Relaxed structures from a DFT study of an adlayer of NH on Si-terminated CoSi2(111)

They can include metastable forms and reference structures, such as a clean host or a free molecule. Learned potentials proposed many of the starting structures, and made any amorphous part.

A slab (Co36H12N12Si72), relaxed in rev-vdW-DF2 with the first 54 atoms held:
132
Lattice="11.3475 0 0 -5.6737 9.8272 0 0 0 27.5" pbc="T T F"
Si 0 2.184 6
Si 3.783 2.184 6
Si 7.565 2.184 6
Si -1.891 5.46 6
Si 1.891 5.46 6
Si 5.674 5.46 6
Si -3.782 8.735 6
Si 0 8.735 6
Si 3.783 8.735 6
Co 1.891 1.092 6.772
Co 5.674 1.092 6.772
Co 9.456 1.092 6.772
Co 0 4.368 6.772
Co 3.783 4.368 6.772
Co 7.565 4.368 6.772
Co -1.891 7.643 6.772
Co 1.891 7.643 6.772
Co 5.674 7.643 6.772
Si 0 0 7.544
Si 3.783 0 7.544
Si 7.565 0 7.544
Si -1.891 3.276 7.544
Si 1.891 3.276 7.544
Si 5.674 3.276 7.544
Si -3.783 6.552 7.544
Si 0 6.552 7.544
Si 3.783 6.552 7.544
Si 1.891 1.092 9.088
Si 5.674 1.092 9.088
Si 9.456 1.092 9.088
Si 0 4.368 9.088
Si 3.783 4.368 9.088
Si 7.565 4.368 9.088
Si -1.891 7.643 9.088
Si 1.891 7.643 9.088
Si 5.674 7.643 9.088
Co 0 0 9.861
Co 3.783 0 9.861
Co 7.565 0 9.861
Co -1.891 3.276 9.861
Co 1.891 3.276 9.861
Co 5.674 3.276 9.861
Co -3.783 6.552 9.861
Co 0 6.552 9.861
Co 3.783 6.552 9.861
Si 0 2.184 10.633
Si 3.783 2.184 10.633
Si 7.565 2.184 10.633
Si -1.891 5.46 10.633
Si 1.891 5.46 10.633
Si 5.674 5.46 10.633
Si -3.782 8.735 10.633
Si 0 8.735 10.633
Si 3.783 8.735 10.633
Si 0.032 0 12.182
Si 7.603 0.042 12.18
Si -1.868 3.281 12.181
Si 1.866 3.288 12.171
Si 5.673 3.263 12.184
Si 3.834 6.537 12.19
Si 7.595 6.494 12.186
Si -0.019 6.559 12.168
Si -1.92 9.823 12.171
Co 3.726 2.174 12.933
Co 1.883 5.487 12.902
Co -3.772 8.677 12.928
Co -0.006 8.774 12.89
Co 3.833 8.75 12.941
Co 0.008 2.184 12.977
Co 7.595 2.229 12.987
Co -1.864 5.438 13.019
Co 5.73 5.41 13.021
Si 1.902 7.697 13.625
Si 5.665 1.136 13.682
Si 3.768 4.365 13.699
Si 1.858 1.018 13.774
Si 9.469 1.11 13.793
Si 0.036 4.355 13.795
Si -1.865 7.639 13.765
Si 5.684 7.592 13.757
Si 7.621 4.379 13.919
Si 1.879 5.63 15.132
Si -0.005 8.785 15.123
Si 3.654 2.057 15.19
Si -3.803 8.605 15.184
Si 3.935 8.705 15.213
Si -0.001 2.158 15.283
Si 7.626 2.246 15.292
Si 5.704 5.38 15.323
Si -1.802 5.476 15.306
Co 5.602 1.2 15.943
Co 1.887 7.8 15.896
Co 3.636 4.44 15.959
Co 1.827 0.864 16.118
Co 9.483 0.981 16.139
Co 0.251 4.337 16.132
Co 5.676 7.571 16.15
Co -1.914 7.706 16.096
Co 7.595 4.343 16.382
Si 7.504 0.088 16.538
Si 3.702 6.579 16.66
Si 1.978 3.011 16.864
Si 5.118 3.102 16.975
Si -3.562 6.584 17.036
N -2.686 9.476 17.207
Si -0.955 9.539 17.299
Si 0.655 6.896 17.404
Si -1.315 4.458 17.703
N 6.313 0.505 17.82
Si -0.571 1.78 17.848
N 3.496 3.42 17.788
N 1.188 1.73 17.898
N 6.452 3.616 17.904
N 2.422 7.111 17.856
N 6.573 7.425 17.891
H -3.263 9.007 17.93
N 9.876 0.361 18.041
N 0.198 5.341 18.05
N -0.675 7.885 17.958
N -2.805 5.305 18.058
H 6.451 1.354 18.388
H 2.703 7.9 18.451
H 3.472 4.02 18.618
H 6.212 4.371 18.566
H 9.111 0.421 18.722
H 1.674 1.33 18.708
H 0.809 4.915 18.749
H 6.063 7.031 18.685
N -1.229 3.103 18.783
H -1.221 7.54 18.753
H 8.066 4.992 18.91
H 9.238 2.849 19.241

A slab (Co36H12N12Si72), relaxed in rev-vdW-DF2 with the first 54 atoms held:
132
Lattice="11.3475 0 0 -5.6737 9.8272 0 0 0 27.5" pbc="T T F"
Si 0 2.184 6
Si 3.783 2.184 6
Si 7.565 2.184 6
Si -1.891 5.46 6
Si 1.891 5.46 6
Si 5.674 5.46 6
Si -3.782 8.735 6
Si 0 8.735 6
Si 3.783 8.735 6
Co 1.891 1.092 6.772
Co 5.674 1.092 6.772
Co 9.456 1.092 6.772
Co 0 4.368 6.772
Co 3.783 4.368 6.772
Co 7.565 4.368 6.772
Co -1.891 7.643 6.772
Co 1.891 7.643 6.772
Co 5.674 7.643 6.772
Si 0 0 7.544
Si 3.783 0 7.544
Si 7.565 0 7.544
Si -1.891 3.276 7.544
Si 1.891 3.276 7.544
Si 5.674 3.276 7.544
Si -3.783 6.552 7.544
Si 0 6.552 7.544
Si 3.783 6.552 7.544
Si 1.891 1.092 9.088
Si 5.674 1.092 9.088
Si 9.456 1.092 9.088
Si 0 4.368 9.088
Si 3.783 4.368 9.088
Si 7.565 4.368 9.088
Si -1.891 7.643 9.088
Si 1.891 7.643 9.088
Si 5.674 7.643 9.088
Co 0 0 9.861
Co 3.783 0 9.861
Co 7.565 0 9.861
Co -1.891 3.276 9.861
Co 1.891 3.276 9.861
Co 5.674 3.276 9.861
Co -3.783 6.552 9.861
Co 0 6.552 9.861
Co 3.783 6.552 9.861
Si 0 2.184 10.633
Si 3.783 2.184 10.633
Si 7.565 2.184 10.633
Si -1.891 5.46 10.633
Si 1.891 5.46 10.633
Si 5.674 5.46 10.633
Si -3.782 8.735 10.633
Si 0 8.735 10.633
Si 3.783 8.735 10.633
Si 1.885 3.239 12.168
Si -1.864 3.258 12.172
Si 5.688 3.287 12.183
Si 3.804 6.542 12.167
Si -3.783 6.583 12.19
Si 0.043 6.565 12.165
Si -1.915 9.808 12.171
Si 1.92 9.819 12.18
Si 5.664 9.798 12.194
Co 3.774 2.16 12.917
Co 1.947 5.415 12.947
Co -1.86 5.473 12.877
Co -0.003 8.771 12.93
Co -0.002 2.157 12.993
Co 7.599 2.174 12.958
Co 5.677 5.5 12.983
Co 3.777 8.693 12.985
Co -3.795 8.754 13.025
Si 5.705 1.145 13.747
Si 0.012 4.386 13.687
Si 7.585 4.386 13.656
Si -1.904 7.639 13.709
Si 1.858 7.606 13.694
Si 9.459 1.045 13.805
Si 1.887 1.093 13.822
Si 3.858 4.324 13.779
Si 5.687 7.666 13.882
Si 3.798 2.095 15.14
Si -1.857 5.419 15.127
Si 0.047 2.288 15.212
Si 2.054 5.347 15.183
Si -0.064 8.866 15.152
Si 7.645 2.213 15.256
Si 5.639 5.475 15.33
Si 3.664 8.54 15.258
Si -3.741 8.824 15.362
Co 7.671 4.448 15.929
Co 0.075 4.583 16.004
Co -1.712 7.53 15.994
Co 1.636 7.454 16.012
Co 9.322 0.841 16.136
Co 5.681 1.222 16.096
Co 3.856 4.103 16.114
Co 2.111 1.16 16.285
Co 5.639 7.755 16.285
Si -3.771 6.591 16.542
Si 1.759 9.65 16.596
Si 1.779 3.533 16.947
N 4.963 2.771 17.247
Si -0.131 1.363 17.341
N 5.137 9.521 17.279
Si 6.488 3.496 17.386
Si 2.972 6.267 17.425
Si -1.158 9.286 17.393
Si -0.186 6.322 17.503
Si 9.019 3.77 17.635
N 6.137 0.124 17.832
N 4.449 7.003 17.814
N 3.167 0.388 17.852
N 9.697 2.111 17.875
N 2.896 4.551 17.904
N 1.258 2.195 18.012
H 4.41 2.299 17.976
N -0.918 4.788 18.112
N 1.396 6.864 18.108
N -1.239 7.628 18.088
H 4.63 9.06 18.053
H -3.168 9.643 18.4
H 5.031 6.466 18.467
H 9.186 1.622 18.614
H 6.265 0.715 18.661
N 7.563 3.499 18.742
H 3.413 4.231 18.729
H -2.049 7.357 18.653
H 1.364 7.692 18.712
H 1.869 1.838 18.756
H -0.313 4.294 18.78
H 7.529 3.022 19.65

A slab (Co36H12N12Si72), relaxed in rev-vdW-DF2 with the first 54 atoms held:
132
Lattice="11.3475 0 0 -5.6737 9.8272 0 0 0 27.5" pbc="T T F"
Si 0 2.184 6
Si 3.783 2.184 6
Si 7.565 2.184 6
Si -1.891 5.46 6
Si 1.891 5.46 6
Si 5.674 5.46 6
Si -3.782 8.735 6
Si 0 8.735 6
Si 3.783 8.735 6
Co 1.891 1.092 6.772
Co 5.674 1.092 6.772
Co 9.456 1.092 6.772
Co 0 4.368 6.772
Co 3.783 4.368 6.772
Co 7.565 4.368 6.772
Co -1.891 7.643 6.772
Co 1.891 7.643 6.772
Co 5.674 7.643 6.772
Si 0 0 7.544
Si 3.783 0 7.544
Si 7.565 0 7.544
Si -1.891 3.276 7.544
Si 1.891 3.276 7.544
Si 5.674 3.276 7.544
Si -3.783 6.552 7.544
Si 0 6.552 7.544
Si 3.783 6.552 7.544
Si 1.891 1.092 9.088
Si 5.674 1.092 9.088
Si 9.456 1.092 9.088
Si 0 4.368 9.088
Si 3.783 4.368 9.088
Si 7.565 4.368 9.088
Si -1.891 7.643 9.088
Si 1.891 7.643 9.088
Si 5.674 7.643 9.088
Co 0 0 9.861
Co 3.783 0 9.861
Co 7.565 0 9.861
Co -1.891 3.276 9.861
Co 1.891 3.276 9.861
Co 5.674 3.276 9.861
Co -3.783 6.552 9.861
Co 0 6.552 9.861
Co 3.783 6.552 9.861
Si 0 2.184 10.633
Si 3.783 2.184 10.633
Si 7.565 2.184 10.633
Si -1.891 5.46 10.633
Si 1.891 5.46 10.633
Si 5.674 5.46 10.633
Si -3.782 8.735 10.633
Si 0 8.735 10.633
Si 3.783 8.735 10.633
Si 7.594 0.028 12.178
Si -1.873 3.252 12.168
Si 1.881 3.303 12.159
Si 5.649 3.308 12.187
Si -3.739 6.476 12.181
Si -0.013 6.545 12.162
Si 3.841 6.598 12.197
Si -5.64 9.824 12.174
Si -1.946 9.799 12.171
Co 3.721 2.175 12.926
Co 7.542 2.217 12.942
Co 1.911 5.514 12.891
Co -0.019 8.743 12.887
Co 0.035 2.176 12.969
Co -1.844 5.393 12.999
Co -3.805 8.632 12.963
Co 3.844 8.809 13.034
Co 5.712 5.482 13.051
Si 1.917 7.719 13.643
Si 5.627 1.091 13.67
Si 3.779 4.37 13.7
Si 1.872 0.976 13.772
Si 9.442 1.184 13.779
Si 0.096 4.364 13.759
Si 7.596 4.375 13.847
Si -1.873 7.594 13.759
Si 5.636 7.633 13.907
Si 1.954 5.683 15.101
Si 0.025 8.733 15.116
Si 3.666 2.043 15.17
Si 0.093 2.168 15.233
Si 7.369 2.238 15.199
Si -3.824 8.517 15.25
Si -1.767 5.388 15.258
Si 5.719 5.395 15.37
Si 3.923 8.973 15.354
Co 5.559 1.109 15.948
Co 1.953 7.835 15.909
Co 3.645 4.44 15.967
Co 1.926 0.771 16.11
Co 9.363 1.505 16.087
Co 0.39 4.351 16.119
Co -1.94 7.548 16.08
Co 7.603 4.237 16.284
Co 5.582 7.925 16.535
Si 7.596 0.14 16.607
Si 3.732 6.596 16.701
Si 1.994 2.907 16.871
Si 5.072 3.011 16.98
Si -3.469 6.322 17.082
N -2.581 9.323 17.231
Si 0.663 6.461 17.281
Si -0.85 9.253 17.284
Si -0.391 0.928 17.524
Si -1.28 3.983 17.481
N 6.263 0.386 17.818
N 3.474 3.377 17.797
N 2.326 6.924 17.822
N -0.628 7.545 17.833
N 1.237 1.589 17.868
N 6.417 3.571 17.857
H -3.158 8.846 17.948
N 9.869 2.319 18.049
N -2.684 4.912 17.965
N 6.757 7.155 18.024
N 0.153 4.934 18.129
N 4.984 9.175 18.064
H 6.17 4.391 18.432
H 6.293 1.157 18.495
H 2.449 7.639 18.549
H 1.788 1.184 18.634
H 9.057 2.137 18.646
H 3.448 3.968 18.633
H -1.16 7.2 18.641
H 0.819 4.479 18.761
H 8.148 4.527 18.764
H 6.231 6.694 18.773
H 5.576 8.856 18.842

A slab (Co36H12N12Si72), relaxed in rev-vdW-DF2 with the first 54 atoms held:
132
Lattice="11.3475 0 0 -5.6737 9.8272 0 0 0 27.5" pbc="T T F"
Si 0 2.184 6
Si 3.783 2.184 6
Si 7.565 2.184 6
Si -1.891 5.46 6
Si 1.891 5.46 6
Si 5.674 5.46 6
Si -3.782 8.735 6
Si 0 8.735 6
Si 3.783 8.735 6
Co 1.891 1.092 6.772
Co 5.674 1.092 6.772
Co 9.456 1.092 6.772
Co 0 4.368 6.772
Co 3.783 4.368 6.772
Co 7.565 4.368 6.772
Co -1.891 7.643 6.772
Co 1.891 7.643 6.772
Co 5.674 7.643 6.772
Si 0 0 7.544
Si 3.783 0 7.544
Si 7.565 0 7.544
Si -1.891 3.276 7.544
Si 1.891 3.276 7.544
Si 5.674 3.276 7.544
Si -3.783 6.552 7.544
Si 0 6.552 7.544
Si 3.783 6.552 7.544
Si 1.891 1.092 9.088
Si 5.674 1.092 9.088
Si 9.456 1.092 9.088
Si 0 4.368 9.088
Si 3.783 4.368 9.088
Si 7.565 4.368 9.088
Si -1.891 7.643 9.088
Si 1.891 7.643 9.088
Si 5.674 7.643 9.088
Co 0 0 9.861
Co 3.783 0 9.861
Co 7.565 0 9.861
Co -1.891 3.276 9.861
Co 1.891 3.276 9.861
Co 5.674 3.276 9.861
Co -3.783 6.552 9.861
Co 0 6.552 9.861
Co 3.783 6.552 9.861
Si 0 2.184 10.633
Si 3.783 2.184 10.633
Si 7.565 2.184 10.633
Si -1.891 5.46 10.633
Si 1.891 5.46 10.633
Si 5.674 5.46 10.633
Si -3.782 8.735 10.633
Si 0 8.735 10.633
Si 3.783 8.735 10.633
Si 3.808 6.554 12.145
Si 0.007 0.014 12.154
Si 7.581 0.035 12.196
Si 5.678 3.241 12.178
Si -1.856 3.272 12.186
Si 1.887 3.276 12.163
Si -3.738 6.52 12.165
Si -0.011 6.575 12.161
Si -1.951 9.803 12.179
Co 1.899 5.506 12.873
Co -0.047 8.753 12.93
Co 0.028 2.172 12.978
Co 3.738 2.151 12.965
Co 7.604 2.228 13.02
Co 5.707 5.428 12.962
Co -1.848 5.457 12.981
Co -3.822 8.697 13.019
Co 3.815 8.758 12.994
Si 5.645 7.596 13.602
Si 5.683 1.117 13.717
Si 0.067 4.364 13.744
Si 3.754 4.352 13.661
Si 1.893 7.71 13.661
Si 1.873 1.038 13.827
Si 9.472 1.123 13.837
Si -1.929 7.65 13.832
Si 7.631 4.387 13.866
Si 1.925 5.61 15.056
Si 3.709 2.026 15.245
Si 5.679 5.225 15.189
Si -1.77 5.484 15.23
Si -0.006 8.725 15.158
Si 0.085 2.21 15.259
Si -4.003 8.688 15.283
Si 3.922 8.804 15.297
Si 7.63 2.286 15.366
Co 3.669 4.43 15.949
Co 1.938 7.747 15.94
Co 5.657 1.145 15.993
Co 0.371 4.376 16.083
Co 9.541 1.131 16.176
Co -2.144 7.532 16.217
Co 1.802 0.883 16.269
Co 7.8 4.421 16.305
Si 7.595 0.054 16.659
Si 6.477 6.798 16.669
Si 2.123 3.079 16.917
Si 3.527 6.452 16.87
Co 5.554 8.852 16.926
Si 5.316 3.119 16.991
Si -1.565 3.772 17.091
Si 0.413 6.378 17.21
N -3.373 6.306 17.318
Si -0.919 9.324 17.286
N -2.648 9.432 17.337
N 5.006 7.042 17.706
N 3.711 3.454 17.798
N -0.744 7.586 17.801
N 6.257 0.338 17.875
Si -0.114 1.13 17.896
N 6.67 3.676 17.872
N 2.055 6.744 17.89
N 9.869 2.241 17.998
N -0.342 4.873 17.956
N 1.401 1.986 18.112
H -3.163 9.036 18.137
H -3.143 6.225 18.314
H 6.316 1.097 18.561
H 9.076 2.048 18.615
H 3.7 4.064 18.623
H 6.522 4.387 18.601
H -1.263 7.277 18.632
H 0.177 4.393 18.702
H 5.073 7.104 18.727
H 2.089 7.431 18.651
H 2.037 1.583 18.809
N 5.575 9.528 18.781
H 4.798 9.221 19.371

A slab (Co36H13N13Si72), relaxed in rev-vdW-DF2 with the first 54 atoms held:
134
Lattice="11.3475 0 0 -5.6737 9.8272 0 0 0 27.5" pbc="T T F"
Si 0 2.184 6
Si 3.783 2.184 6
Si 7.565 2.184 6
Si -1.891 5.46 6
Si 1.891 5.46 6
Si 5.674 5.46 6
Si -3.782 8.735 6
Si 0 8.735 6
Si 3.783 8.735 6
Co 1.891 1.092 6.772
Co 5.674 1.092 6.772
Co 9.456 1.092 6.772
Co 0 4.368 6.772
Co 3.783 4.368 6.772
Co 7.565 4.368 6.772
Co -1.891 7.643 6.772
Co 1.891 7.643 6.772
Co 5.674 7.643 6.772
Si 0 0 7.544
Si 3.783 0 7.544
Si 7.565 0 7.544
Si -1.891 3.276 7.544
Si 1.891 3.276 7.544
Si 5.674 3.276 7.544
Si -3.783 6.552 7.544
Si 0 6.552 7.544
Si 3.783 6.552 7.544
Si 1.891 1.092 9.088
Si 5.674 1.092 9.088
Si 9.456 1.092 9.088
Si 0 4.368 9.088
Si 3.783 4.368 9.088
Si 7.565 4.368 9.088
Si -1.891 7.643 9.088
Si 1.891 7.643 9.088
Si 5.674 7.643 9.088
Co 0 0 9.861
Co 3.783 0 9.861
Co 7.565 0 9.861
Co -1.891 3.276 9.861
Co 1.891 3.276 9.861
Co 5.674 3.276 9.861
Co -3.783 6.552 9.861
Co 0 6.552 9.861
Co 3.783 6.552 9.861
Si 0 2.184 10.633
Si 3.783 2.184 10.633
Si 7.565 2.184 10.633
Si -1.891 5.46 10.633
Si 1.891 5.46 10.633
Si 5.674 5.46 10.633
Si -3.782 8.735 10.633
Si 0 8.735 10.633
Si 3.783 8.735 10.633
Si 9.47 3.24 12.168
Si 1.863 3.258 12.165
Si 5.674 3.299 12.183
Si 0.025 6.548 12.16
Si -3.752 6.563 12.176
Si 3.811 6.562 12.177
Si -5.655 9.8 12.192
Si -1.903 9.804 12.168
Si 1.931 9.802 12.183
Co 3.731 2.165 12.899
Co 7.58 2.16 12.936
Co -1.868 5.434 12.911
Co 1.926 5.449 12.93
Co 0.006 8.738 12.914
Co -0.011 2.159 13.003
Co 5.7 5.54 13.004
Co -3.762 8.722 13.023
Co 3.816 8.716 13.015
Si 5.659 1.123 13.666
Si 3.842 4.348 13.701
Si 0.024 4.381 13.709
Si 7.556 4.356 13.698
Si -1.87 7.613 13.737
Si 1.894 7.634 13.709
Si 1.875 1.06 13.819
Si 9.441 1.065 13.808
Si 5.709 7.694 13.93
Si 3.737 2.122 15.134
Si -1.897 5.388 15.126
Si 2.024 5.409 15.148
Si -0.023 8.816 15.126
Si 0.033 2.248 15.221
Si 7.572 2.187 15.235
Si 5.695 5.557 15.348
Si 3.765 8.6 15.322
Si -3.685 8.735 15.341
Co 5.588 1.201 15.945
Co 3.897 4.18 15.981
Co 7.572 4.353 15.953
Co 1.729 7.539 16.033
Co 0.057 4.545 16.062
Co -1.598 7.425 16.066
Co 9.299 0.936 16.155
Co 2.053 1.101 16.262
Co 5.724 7.753 16.395
Si 1.722 9.75 16.601
Si 1.868 3.425 16.799
Si -3.472 6.437 16.929
Si 5.807 3.305 16.962
Si -1.745 3.999 17.349
Si 3.088 6.158 17.325
N 4.998 9.591 17.338
Si -0.196 1.401 17.412
Si -1.162 9.373 17.355
Si 0.041 6.514 17.532
N 3.032 0.246 17.771
N 6.068 0.335 17.762
N 2.949 4.44 17.809
N 8.19 4.895 17.842
N 4.529 6.901 17.79
N 9.691 2.324 17.895
N -4.257 7.578 17.905
N 1.287 2.154 17.95
N -0.375 4.907 18.108
N 1.653 6.941 18.069
N -1.071 7.738 18.11
H 4.537 9.105 18.12
H -3.28 9.307 18.093
H 5.108 6.227 18.311
H 6.162 1.113 18.443
H 7.481 4.468 18.501
H 1.933 1.719 18.629
N 6.077 3.284 18.615
H 3.477 4.091 18.616
H 9.077 2.046 18.668
H 0.272 4.428 18.741
H -1.848 7.475 18.726
H 1.762 7.711 18.733
H 6.603 7.266 18.752
H 5.357 3.084 19.314

A slab (Co36H13N13Si72), relaxed in rev-vdW-DF2 with the first 54 atoms held:
134
Lattice="11.3475 0 0 -5.6737 9.8272 0 0 0 27.5" pbc="T T F"
Si 0 2.184 6
Si 3.783 2.184 6
Si 7.565 2.184 6
Si -1.891 5.46 6
Si 1.891 5.46 6
Si 5.674 5.46 6
Si -3.782 8.735 6
Si 0 8.735 6
Si 3.783 8.735 6
Co 1.891 1.092 6.772
Co 5.674 1.092 6.772
Co 9.456 1.092 6.772
Co 0 4.368 6.772
Co 3.783 4.368 6.772
Co 7.565 4.368 6.772
Co -1.891 7.643 6.772
Co 1.891 7.643 6.772
Co 5.674 7.643 6.772
Si 0 0 7.544
Si 3.783 0 7.544
Si 7.565 0 7.544
Si -1.891 3.276 7.544
Si 1.891 3.276 7.544
Si 5.674 3.276 7.544
Si -3.783 6.552 7.544
Si 0 6.552 7.544
Si 3.783 6.552 7.544
Si 1.891 1.092 9.088
Si 5.674 1.092 9.088
Si 9.456 1.092 9.088
Si 0 4.368 9.088
Si 3.783 4.368 9.088
Si 7.565 4.368 9.088
Si -1.891 7.643 9.088
Si 1.891 7.643 9.088
Si 5.674 7.643 9.088
Co 0 0 9.861
Co 3.783 0 9.861
Co 7.565 0 9.861
Co -1.891 3.276 9.861
Co 1.891 3.276 9.861
Co 5.674 3.276 9.861
Co -3.783 6.552 9.861
Co 0 6.552 9.861
Co 3.783 6.552 9.861
Si 0 2.184 10.633
Si 3.783 2.184 10.633
Si 7.565 2.184 10.633
Si -1.891 5.46 10.633
Si 1.891 5.46 10.633
Si 5.674 5.46 10.633
Si -3.782 8.735 10.633
Si 0 8.735 10.633
Si 3.783 8.735 10.633
Si 9.459 3.228 12.173
Si 1.872 3.253 12.162
Si 5.688 3.316 12.184
Si -0.001 6.54 12.156
Si -3.744 6.562 12.174
Si 3.8 6.563 12.176
Si -5.649 9.796 12.197
Si -1.907 9.816 12.173
Si 1.921 9.8 12.184
Co 3.768 2.184 12.901
Co -1.884 5.419 12.932
Co 1.894 5.446 12.911
Co -0.007 8.727 12.915
Co 0.003 2.155 12.989
Co 7.558 2.154 12.953
Co 5.707 5.559 12.986
Co -3.752 8.717 13.029
Co 3.813 8.716 13.009
Si 5.653 1.101 13.701
Si 0.012 4.367 13.712
Si 3.832 4.394 13.663
Si 7.532 4.351 13.722
Si 1.894 7.624 13.697
Si 1.909 1.067 13.802
Si 9.442 1.072 13.793
Si -1.882 7.597 13.756
Si 5.721 7.712 13.925
Si 3.803 2.26 15.128
Si 1.974 5.425 15.132
Si -0.008 8.754 15.114
Si 0.039 2.239 15.205
Si -1.937 5.356 15.153
Si 7.51 2.157 15.261
Si 5.682 5.597 15.334
Si 3.767 8.586 15.309
Si -3.697 8.759 15.37
Co 3.864 4.33 15.93
Co 5.522 1.125 16.011
Co 7.496 4.334 15.997
Co 1.736 7.532 16.02
Co 9.311 0.946 16.12
Co 0.038 4.52 16.07
Co -1.596 7.411 16.107
Co 2.072 1.18 16.159
Co 5.71 7.763 16.4
Si 1.783 9.726 16.558
Si 1.865 3.423 16.792
Si 5.716 3.273 16.907
Si -3.512 6.423 16.906
N 3.71 0.812 17.185
Si -1.753 3.949 17.331
Si 3.072 6.148 17.344
Si -0.99 9.238 17.328
N 4.986 9.561 17.286
Si -0.16 1.356 17.366
Si -0.015 6.471 17.549
N 6.23 0.2 17.803
N 2.94 4.426 17.811
N 8.185 4.866 17.844
N 4.489 6.937 17.823
H 3.906 1.51 17.927
N 1.322 2.08 17.932
N 9.712 2.273 17.879
N -4.241 7.579 17.904
N 1.605 6.921 18.046
N -0.402 4.864 18.129
H 4.506 9.093 18.069
N -1.124 7.71 18.202
H 6.202 1.032 18.436
H 5.074 6.301 18.381
N 5.481 2.968 18.55
H 3.634 3.984 18.451
H 7.607 4.584 18.642
H 9.123 1.966 18.659
H -1.966 7.49 18.746
H 1.71 7.698 18.705
H 1.832 1.798 18.774
H 0.26 4.396 18.754
H 6.604 7.308 18.756
H 5.831 3.55 19.315

A slab (Co36H15N15Si72), relaxed in rev-vdW-DF2 with the first 54 atoms held:
138
Lattice="11.3475 0 0 -5.6737 9.8272 0 0 0 27.5" pbc="T T F"
Si 0 2.184 6
Si 3.783 2.184 6
Si 7.565 2.184 6
Si -1.891 5.46 6
Si 1.891 5.46 6
Si 5.674 5.46 6
Si -3.782 8.735 6
Si 0 8.735 6
Si 3.783 8.735 6
Co 1.891 1.092 6.772
Co 5.674 1.092 6.772
Co 9.456 1.092 6.772
Co 0 4.368 6.772
Co 3.783 4.368 6.772
Co 7.565 4.368 6.772
Co -1.891 7.643 6.772
Co 1.891 7.643 6.772
Co 5.674 7.643 6.772
Si 0 0 7.544
Si 3.783 0 7.544
Si 7.565 0 7.544
Si -1.891 3.276 7.544
Si 1.891 3.276 7.544
Si 5.674 3.276 7.544
Si -3.783 6.552 7.544
Si 0 6.552 7.544
Si 3.783 6.552 7.544
Si 1.891 1.092 9.088
Si 5.674 1.092 9.088
Si 9.456 1.092 9.088
Si 0 4.368 9.088
Si 3.783 4.368 9.088
Si 7.565 4.368 9.088
Si -1.891 7.643 9.088
Si 1.891 7.643 9.088
Si 5.674 7.643 9.088
Co 0 0 9.861
Co 3.783 0 9.861
Co 7.565 0 9.861
Co -1.891 3.276 9.861
Co 1.891 3.276 9.861
Co 5.674 3.276 9.861
Co -3.783 6.552 9.861
Co 0 6.552 9.861
Co 3.783 6.552 9.861
Si 0 2.184 10.633
Si 3.783 2.184 10.633
Si 7.565 2.184 10.633
Si -1.891 5.46 10.633
Si 1.891 5.46 10.633
Si 5.674 5.46 10.633
Si -3.782 8.735 10.633
Si 0 8.735 10.633
Si 3.783 8.735 10.633
Si 5.712 3.248 12.169
Si -1.881 3.287 12.15
Si 1.915 3.307 12.2
Si 3.75 6.49 12.217
Si 7.525 6.547 12.175
Si 0.05 6.554 12.186
Si -5.66 9.818 12.15
Si -1.877 9.816 12.165
Si 1.921 9.814 12.164
Co 3.787 2.16 12.934
Co -1.913 5.523 12.93
Co 0.021 8.73 12.928
Co 3.807 8.714 12.909
Co -3.785 8.761 12.926
Co 0.011 2.147 12.966
Co 7.634 2.179 12.952
Co 5.646 5.379 13.025
Co 1.907 5.511 13.349
Si -0.057 4.327 13.511
Si 9.491 1.069 13.737
Si 5.739 1.16 13.67
Si 5.69 7.585 13.654
Si -1.89 7.692 13.721
Si 1.9 1.118 13.796
Si 7.62 4.359 13.761
Si 1.898 7.753 13.848
Si 3.768 4.249 13.862
Si 3.883 8.706 15.118
Si -3.865 8.791 15.149
Si -0.06 8.982 15.109
Si 3.916 2.01 15.209
Si -0.033 2.184 15.249
Si 7.76 2.204 15.235
Si -1.831 5.463 15.228
Si 5.646 5.028 15.274
Si 2.276 5.228 15.609
Co 0.228 4.631 15.667
Co 5.712 7.539 15.922
Co 5.857 1.15 16.003
Co 7.671 4.321 16.078
Co -1.903 8.107 16.061
Co 2.072 1.044 16.198
Co 9.523 0.968 16.172
Co 1.91 8.643 16.189
Co 4.006 3.916 16.329
Si -3.525 6.698 16.548
N 0.035 7.898 16.711
N 6.337 5.826 16.763
Si 5.629 9.559 16.822
Si 1.005 3.264 17.106
Si -0.127 6.155 17.126
N 3.101 5.807 17.156
N 2.634 2.768 17.345
Si 3.467 7.498 17.251
H -0.083 8.488 17.546
Si 6.548 2.964 17.624
H 5.822 5.404 17.608
Si 9.647 2.607 17.681
Si 7.764 0.312 17.8
N 4.991 8.117 17.79
Si -2.794 9.358 17.845
N 1.242 0.217 17.948
N 6.395 1.289 17.989
N 8.227 3.626 17.987
N 5.2 3.907 18.049
H 2.653 5.396 17.987
N -2.937 7.573 17.973
H 2.983 2.4 18.239
N 2.27 8.428 18.278
N 9.211 1.055 18.403
N -0.175 3.035 18.41
H -2.222 7.072 18.535
H 1.058 0.969 18.623
H 5.533 7.771 18.587
H 8.343 4.371 18.683
H 1.483 7.894 18.665
N -0.385 5.94 18.755
H 9.883 0.483 18.92
H 4.761 0.61 18.864
H 4.681 3.579 18.871
H -0.222 3.946 18.929
N 3.864 0.152 19.1
H -0.35 6.719 19.421
H -1.868 9.675 20.068
